Relaxed structures: Al0.0625Ga0.9375As0.5625Sb0.4375/In0.5Al0.5As0.9375Sb0.0625 on InP(001)

Each layer is strained to the substrate's lattice, and an alloy is one quasirandom cell.

A superlattice of the two layers (Al12As38Ga22In14Sb10), relaxed in r2SCAN:
96
Lattice="8.3226 0 0 0 8.3226 0 0 0 35.201" pbc="T T T"
Ga 4.234 4.164 0.814
Ga 8.245 4.184 0.812
Al 0.006 8.306 0.816
Ga 4.157 8.32 0.845
As 2.082 0.011 2.212
As 6.242 8.309 2.187
Sb 2.085 4.158 2.29
As 6.232 4.169 2.252
Ga 6.238 2.041 3.614
Ga 6.175 6.272 3.597
Ga 2.082 1.961 3.717
Ga 2.163 6.37 3.674
As 4.181 2.031 5.04
As 8.303 2.009 5.051
As 4.184 6.299 5.059
Sb 8.313 6.281 5.124
Ga 4.165 4.159 6.333
Ga 8.321 4.02 6.449
Ga 4.179 0.015 6.513
Ga 8.305 0.111 6.628
As 6.207 0.048 7.949
As 2.114 0.047 7.951
Sb 2.117 4.128 7.953
Sb 6.207 4.129 7.958
Ga 6.241 6.368 9.35
Ga 2.079 6.35 9.37
Ga 2.19 1.986 9.483
Ga 6.135 1.967 9.466
As 4.179 2.012 10.937
Sb 8.308 2.015 10.947
Sb 4.176 6.289 10.93
Sb 8.303 6.317 10.949
Ga 4.245 4.043 12.316
Ga 8.207 4.16 12.422
Ga 4.165 0.099 12.48
Al 8.319 0.012 12.649
Sb 2.104 4.132 13.821
As 6.188 4.118 13.84
As 2.142 0.046 13.927
As 6.178 0.038 13.931
Ga 6.103 6.217 15.2
Ga 6.207 2.098 15.344
Ga 2.225 6.31 15.268
Ga 2.098 2.03 15.393
Sb 8.31 6.252 16.607
As 8.315 2.065 16.695
As 4.18 6.16 16.74
As 4.154 2.16 16.781
Al 4.146 4.171 18.222
In 8.322 0.049 18.349
In 0.026 4.105 18.317
In 4.168 8.309 18.273
As 6.116 4.154 19.689
As 2.218 4.246 19.77
As 6.225 0.012 19.865
As 2.102 8.234 19.897
In 2.125 2.115 21.322
Al 2.118 6.204 21.287
In 6.205 6.192 21.335
In 6.192 2.136 21.35
As 0.119 6.12 22.731
As 4.037 6.235 22.846
As 0.005 2.187 22.857
As 4.15 2.083 22.961
Al 4.125 4.176 24.236
Al 4.126 8.304 24.236
Al 0.039 4.192 24.253
In 0.04 8.279 24.26
As 6.225 4.251 25.542
As 2.1 4.144 25.658
As 6.116 8.235 25.655
As 2.214 0.018 25.77
Al 2.213 6.206 27.028
Al 6.095 6.204 27.022
Al 2.121 2.118 27.117
In 6.209 2.117 27.12
Sb 8.317 6.243 28.402
As 0.119 2.088 28.524
As 4.15 6.113 28.536
As 4.045 2.194 28.644
In 4.111 8.286 30.048
In 0.064 0.041 30.134
In 0.044 4.129 30.147
Al 4.125 4.184 30.095
As 6.133 4.153 31.516
As 6.227 0.013 31.562
As 2.198 4.272 31.656
As 2.11 8.219 31.751
In 6.215 2.086 33.112
In 6.225 6.241 33.102
In 2.106 2.111 33.159
Al 2.102 6.218 33.181
As 0.069 6.238 34.611
As 4.096 6.246 34.649
As 4.183 2.075 34.723
As 8.3 2.088 34.694
